Relaxed crystal structures

Fe3Rh (Fm-3m), relaxed in r2SCAN:
{"group": "Fm-3m", "cell": {"a": 5.862}, "sites": [["Fe", "4a", 0, 0, 0], ["Fe", "8c", 0.25, 0.25, 0.25], ["Rh", "4b", 0.5, 0.5, 0.5]]}
